Relaxed surfaces of La2NiPt (Amm2)

Miller indices refer to the conventional cell with roughly a = 4.5 Å, b = 4.0 Å, c = 10.9 Å. A slab's termination, or an adsorbate's site, needn't be the most stable one. Unless it was free, the lattice is the bulk crystal's, which may come from another functional.

A (110) slab (14 La, 7 Ni and 7 Pt atoms), relaxed in r2SCAN:
28
Lattice="5.9631 0 0 0 10.9482 0 0 0 24.5233" pbc="T T F"
La 0.684 5.25 7.787
La 3.568 8.117 7.778
Pt 3.653 5.294 8.081
Ni 0.144 7.901 8.76
La 0.11 10.881 9.239
La 3.104 2.631 9.255
Pt 3.109 10.517 9.368
Ni 0.085 3.081 9.496
Ni 4.708 8.625 10.643
Pt 1.74 4.924 10.671
La 4.73 5.614 10.826
La 1.771 8.023 10.879
La 3.33 0.16 12.262
La 0.349 2.565 12.262
Ni 3.33 3.211 12.262
Pt 0.349 10.404 12.262
La 4.889 8.023 13.644
La 1.93 5.614 13.697
Pt 4.921 4.924 13.853
Ni 1.953 8.625 13.88
Ni 0.613 3.081 15.027
Pt 3.552 10.517 15.155
La 3.556 2.631 15.268
La 0.588 10.881 15.284
Ni 0.554 7.901 15.763
Pt 3.008 5.294 16.442
La 0.014 5.25 16.736
La 3.093 8.117 16.745
